Relaxed crystal structures

Ba3SbI3 (R3c), relaxed in r2SCAN+rVV10:
{"group": "R3c", "cell": {"a": 15.064, "c": 8.974}, "sites": [["Ba", "18b", 0.8456, 0.0298, 0.4167], ["Sb", "6a", 0, 0, 0.1611], ["I", "18b", 0.8887, 0.254, 0.6132]]}

Ba3Te4I2 (C2/c), relaxed in r2SCAN+rVV10:
{"group": "C2/c", "cell": {"a": 16.249, "b": 10.944, "c": 8.742, "beta": 104.94}, "sites": [["Ba", "4e", 0, 0.1457, 0.25], ["Ba", "8f", 0.1745, 0.3929, 0.75], ["Te", "8f", 0.0414, 0.3888, 1.0046], ["Te", "8f", 0.1894, 0.3007, 0.3702], ["I", "8f", 0.1338, 0.0947, 0.9327]]}

Ba2TeI3 (P-1), relaxed in r2SCAN+rVV10:
{"group": "P-1", "cell": {"a": 9.002, "b": 5.365, "c": 10.685, "alpha": 97.76, "beta": 89.97, "gamma": 87.33}, "sites": [["Ba", "2i", 0.2475, 0.2789, 0.1224], ["Ba", "2i", 0.7555, 0.132, 0.3751], ["Te", "2i", 0.1155, 0.335, 0.4496], ["I", "2i", 0.6403, 0.2773, 0.0834], ["I", "2i", 0.0144, 0.2146, 0.8485], ["I", "2i", 0.5864, 0.1598, 0.6771]]}

Ca4SbI5 (C2/m), no spin, relaxed in r2SCAN+rVV10:
{"group": "C2/m", "cell": {"a": 19.523, "b": 4.499, "c": 8.879, "beta": 104.1}, "sites": [["Sb", "2a", 0, 0, 0], ["Ca", "4i", 0.0037, 0.5, 0.2384], ["Ca", "4i", 0.1616, 0, 0.0948], ["I", "4i", 0.1703, 0.5, 0.3424], ["I", "4i", 0.1692, 0.5, 0.8401], ["I", "2c", 0, 0, 0.5]]}

Ba3(O2)2I2 (C2/c), relaxed in r2SCAN+rVV10:
{"group": "C2/c", "cell": {"a": 12.377, "b": 9.788, "c": 7.588, "beta": 99.49}, "sites": [["Ba", "4e", 0, 0.236, 0.25], ["Ba", "8f", 0.1624, 0.3979, 0.7098], ["O", "8f", 0.0314, 0.4345, 0.9966], ["O", "8f", 0.201, 0.2638, 0.432], ["I", "8f", 0.131, 0.0931, 0.9233]]}

BaO2 (I4/mmm), no spin, relaxed in r2SCAN+rVV10:
{"group": "I4/mmm", "cell": {"a": 3.791, "c": 6.812}, "sites": [["Ba", "2a", 0, 0, 0], ["O", "4e", 0, 0, 0.3914]]}

Ba2P7I (P21/m), relaxed in r2SCAN+rVV10:
{"group": "P2_1/m", "cell": {"a": 6.392, "b": 6.681, "c": 13.411, "beta": 93.1}, "sites": [["Ba", "2e", 0.6852, 0.75, 0.4183], ["Ba", "2e", 0.2819, 0.75, 0.1084], ["I", "2e", 0.2224, 0.25, 0.0164], ["P", "2e", 0.0273, 0.25, 0.3765], ["P", "2e", 0.7389, 0.25, 0.4564], ["P", "4f", -0.0177, -0.0013, 0.2754], ["P", "2e", 0.5179, 0.25, 0.329], ["P", "4f", 0.6816, 0.0769, 0.2094]]}
